Relaxed structures: P63mc MoN(10-11) on Im-3m Nb(110)

2 cells of MoN(10-11) on 11 of Nb(110), with [1-210] along [1-13]; the film is strained by +2.8% and −4.7% in the plane and +1.1% along its normal. The learned potential PET-MAD placed the film on the substrate, for up to three pairs of terminations. DFT then relaxed up to 6 Å on each side of the interface, with the rest of the substrate held and the rest of the film rigid, and the same atoms of each slab alone.

The interface (64 Mo, 64 N and 55 Nb atoms), relaxed in r2SCAN+rVV10:
183
Lattice="0.951 5.3795 0 -15.2155 2.6897 0 0 0 38.4" pbc="T T F"
Nb -12.365 2.686 6.774
Nb -9.512 2.686 6.774
Nb -6.659 2.686 6.774
Nb -3.806 2.686 6.774
Nb -0.954 2.686 6.774
Nb -13.316 5.376 6.774
Nb -10.463 5.376 6.774
Nb -7.61 5.376 6.774
Nb -4.757 5.376 6.774
Nb -1.904 5.376 6.774
Nb 0.949 5.376 6.774
Nb -4.757 1.343 8.999
Nb -1.904 1.343 8.999
Nb -14.267 4.033 8.999
Nb -11.414 4.033 8.999
Nb -8.561 4.033 8.999
Nb -5.708 4.033 8.999
Nb -2.855 4.033 8.999
Nb -0.002 4.033 8.999
Nb -12.365 6.723 8.999
Nb -9.512 6.723 8.999
Nb -6.659 6.723 8.999
Nb 0 0 11.346
Nb -12.363 2.69 11.346
Nb -9.51 2.69 11.346
Nb -6.657 2.69 11.346
Nb -3.804 2.69 11.346
Nb -0.951 2.69 11.346
Nb -13.313 5.38 11.346
Nb -10.461 5.38 11.346
Nb -7.608 5.38 11.346
Nb -4.755 5.38 11.346
Nb -1.902 5.38 11.346
Nb -1.909 1.366 13.632
Nb -11.419 4.016 13.632
Nb -8.573 3.97 13.601
Nb -5.721 3.999 13.63
Nb -9.516 6.685 13.605
Nb -6.648 6.681 13.618
Nb -4.776 1.323 13.652
Nb -14.232 4.133 13.668
Nb -2.822 4.063 13.663
Nb 0.01 4.122 13.691
Nb -12.378 6.751 13.694
Nb -3.878 2.752 15.819
Nb -12.35 2.62 15.923
Nb -15.062 3.016 15.919
Nb -7.702 5.236 15.857
Nb -10.423 5.254 15.94
Nb -6.586 2.498 16.014
Nb -9.491 2.571 16.073
Nb -1.137 2.848 16.072
Nb -4.935 5.269 16.231
Nb -1.83 5.513 16.178
Nb -13.243 5.573 16.258
N -1.472 1.129 17.582
N -8.865 5.34 17.785
N -1.305 3.916 17.901
N -9.367 2.686 18.048
Mo -6.993 6.424 18.243
Mo -4.073 1.679 18.285
Mo -11.473 3.047 18.326
N -13.647 3.311 18.293
Mo -7.537 3.765 18.267
Mo -3.368 4.29 18.273
Mo 0.555 4.802 18.312
Mo -11.099 5.758 18.346
N -6.073 2.087 18.394
Mo 0.153 2.215 18.36
N -5.509 4.793 18.369
N -13.15 6.007 18.409
N -3.113 2.838 19.825
N -2.644 5.579 19.829
N -10.709 4.307 19.888
N -10.212 6.993 19.878
Mo -1.696 1.19 20.005
Mo -5.246 3.358 19.962
Mo -1.215 3.965 20.048
Mo -12.866 4.552 20.013
Mo -8.806 5.33 19.965
Mo -4.804 5.937 20.013
Mo -12.376 7.386 19.999
Mo -9.267 2.66 20.077
N -7.384 3.696 20.439
N 0.695 5.006 20.428
N -6.949 6.365 20.424
N 0.182 2.312 20.457
N -5.183 1.901 21.614
N -4.666 4.57 21.641
N -12.316 5.919 21.611
N -12.751 3.218 21.651
Mo -3.305 2.882 22.027
Mo -2.807 5.674 22.041
Mo -10.428 6.922 22.043
Mo -7.32 2.272 22.067
Mo -14.938 3.603 22.071
Mo -10.884 4.333 22.06
Mo -6.855 4.971 22.066
Mo -14.452 6.298 22.076
N -1.852 1.29 22.157
N -9.486 2.656 22.207
N -1.406 3.996 22.181
N -8.975 5.339 22.172
N -6.47 3.506 23.637
N -14.084 4.846 23.611
N -6.001 6.191 23.611
N -13.602 7.54 23.637
Mo -1.006 2.582 23.73
Mo -8.631 3.853 23.747
Mo -0.548 5.198 23.747
Mo -8.138 6.616 23.73
Mo -5.029 1.878 23.764
Mo -12.632 3.182 23.754
Mo -4.549 4.526 23.754
Mo -12.161 5.913 23.764
N -3.152 2.912 24.177
N -10.78 4.259 24.196
N -2.696 5.604 24.196
N -10.285 6.947 24.177
N -0.93 1.145 25.372
N -8.498 2.465 25.399
N -0.415 3.81 25.399
N -8.062 5.18 25.372
Mo -3.062 1.545 25.842
Mo -10.673 2.823 25.835
Mo -6.652 3.587 25.822
Mo -2.59 4.168 25.835
Mo -14.262 4.846 25.804
Mo -10.194 5.579 25.842
Mo -6.179 6.191 25.804
Mo -13.784 7.621 25.822
N -5.227 1.908 25.928
N -12.36 5.943 25.928
N -12.803 3.233 25.95
N -4.72 4.578 25.95
N -9.819 4.097 27.346
N -1.736 5.442 27.346
N -2.205 2.75 27.373
N -9.338 6.785 27.373
Mo -0.75 1.113 27.52
Mo -8.345 2.449 27.517
Mo -4.379 3.111 27.491
Mo -0.262 3.793 27.517
Mo -11.973 4.502 27.476
Mo -7.883 5.147 27.52
Mo -3.889 5.847 27.476
Mo -11.511 7.146 27.491
N -6.502 3.512 27.966
N -14.107 4.855 27.96
N -6.024 6.2 27.96
N -13.634 7.547 27.966
N -4.299 1.733 29.183
N -11.916 3.084 29.167
N -3.833 4.429 29.167
N -11.431 5.768 29.183
Mo -2.446 2.807 29.53
Mo -10.055 4.128 29.522
Mo -1.972 5.472 29.522
Mo -9.578 6.841 29.53
N -0.984 1.149 29.703
Mo -6.459 2.113 29.678
N -8.586 2.491 29.706
Mo -14.067 3.47 29.678
N -0.503 3.836 29.706
Mo -5.984 4.814 29.678
N -8.117 5.184 29.703
Mo -13.591 6.147 29.678
Mo -4.094 1.692 31.219
Mo -0.206 2.398 31.213
Mo -11.705 3.049 31.215
N -5.648 3.362 31.164
Mo -7.807 3.745 31.207
Mo -3.621 4.393 31.215
N -13.253 4.707 31.175
Mo 0.276 5.09 31.207
Mo -11.226 5.727 31.219
N -5.17 6.052 31.175
Mo -7.338 6.433 31.213
N -12.781 7.396 31.164
N -2.389 2.785 31.625
N -9.988 4.13 31.616
N -1.905 5.474 31.616
N -9.521 6.819 31.625

The strained slab of P63mc MoN(10-11) alone (64 Mo and 64 N atoms), relaxed in r2SCAN+rVV10:
128
Lattice="0.951 5.3795 0 -15.2155 2.6897 0 0 0 26.88" pbc="T T F"
N -1.649 1.274 6.602
N -9.271 2.623 6.596
N -1.187 3.967 6.596
N -8.782 5.309 6.602
Mo -3.893 1.669 6.993
N -5.982 2.039 7.043
Mo 0.065 2.37 7.014
Mo -11.494 3.018 6.998
Mo -7.549 3.694 7.011
Mo -3.411 4.363 6.998
Mo 0.535 5.038 7.011
Mo -11.024 5.704 6.993
N -13.114 6.073 7.043
Mo -7.067 6.405 7.014
N -13.594 3.387 7.051
N -5.51 4.732 7.05
N -3.104 2.913 8.494
N -10.709 4.268 8.497
N -2.626 5.613 8.496
N -10.236 6.947 8.494
Mo -5.223 3.297 8.599
Mo -12.834 4.635 8.605
Mo -4.75 5.98 8.605
Mo -12.355 7.332 8.599
Mo -1.629 1.275 8.672
Mo -9.237 2.614 8.672
Mo -1.154 3.958 8.671
Mo -8.762 5.308 8.672
N 0.218 2.334 9.08
N -7.389 3.676 9.069
N 0.694 5.021 9.069
N -6.915 6.368 9.08
N -5.174 1.901 10.283
N -12.745 3.233 10.288
N -4.662 4.578 10.288
N -12.306 5.936 10.283
Mo -7.308 2.289 10.726
Mo -3.297 2.913 10.687
Mo -14.925 3.612 10.729
Mo -10.899 4.334 10.702
Mo -6.842 4.956 10.729
Mo -2.816 5.679 10.702
Mo -14.44 6.323 10.726
Mo -10.429 6.948 10.688
N -9.476 2.664 10.839
N -1.393 4.008 10.839
N -1.84 1.307 10.874
N -8.972 5.342 10.874
N -6.465 3.515 12.29
N -14.079 4.856 12.264
N -5.996 6.2 12.264
N -13.597 7.55 12.29
Mo -5.024 1.888 12.417
Mo -1.001 2.591 12.384
Mo -12.627 3.191 12.408
Mo -8.626 3.863 12.401
Mo -4.544 4.536 12.408
Mo -0.543 5.208 12.401
Mo -12.156 5.923 12.417
Mo -8.133 6.626 12.384
N -3.148 2.922 12.83
N -10.775 4.269 12.85
N -2.692 5.614 12.85
N -10.28 6.957 12.83
N -0.925 1.155 14.025
N -8.057 5.19 14.025
N -8.493 2.474 14.052
N -0.41 3.819 14.052
Mo -3.057 1.554 14.496
Mo -10.668 2.833 14.488
Mo -6.647 3.596 14.476
Mo -2.585 4.178 14.488
Mo -14.257 4.856 14.458
Mo -10.189 5.589 14.496
Mo -6.174 6.201 14.458
Mo -13.779 7.631 14.476
N -5.222 1.918 14.582
N -12.798 3.243 14.604
N -4.715 4.588 14.604
N -12.355 5.952 14.582
N -2.201 2.76 16.026
N -9.814 4.107 15.999
N -1.731 5.452 15.999
N -9.333 6.795 16.026
Mo -4.374 3.121 16.144
Mo -11.968 4.512 16.13
Mo -3.884 5.857 16.13
Mo -11.506 7.155 16.144
Mo -0.746 1.122 16.173
Mo -8.341 2.458 16.17
Mo -0.257 3.803 16.17
Mo -7.878 5.157 16.173
N -6.497 3.522 16.62
N -14.102 4.865 16.614
N -6.019 6.21 16.614
N -13.629 7.556 16.62
N -4.294 1.743 17.837
N -11.912 3.094 17.821
N -3.828 4.439 17.821
N -11.426 5.777 17.837
Mo -2.441 2.816 18.184
Mo -10.05 4.137 18.176
Mo -1.967 5.482 18.176
Mo -9.573 6.851 18.184
Mo -6.454 2.123 18.332
Mo -14.062 3.479 18.332
Mo -5.979 4.824 18.332
Mo -13.586 6.157 18.332
N -0.979 1.159 18.357
N -8.581 2.501 18.359
N -0.498 3.846 18.359
N -8.112 5.194 18.357
N -5.643 3.371 19.817
N -13.248 4.717 19.828
N -5.165 6.062 19.828
N -12.776 7.406 19.817
Mo -4.089 1.702 19.873
Mo -0.201 2.408 19.866
Mo -11.7 3.058 19.869
Mo -7.802 3.755 19.86
Mo -3.616 4.403 19.869
Mo 0.281 5.1 19.86
Mo -11.221 5.736 19.873
Mo -7.333 6.442 19.866
N -2.384 2.794 20.278
N -9.983 4.139 20.27
N -1.9 5.484 20.27
N -9.516 6.829 20.278
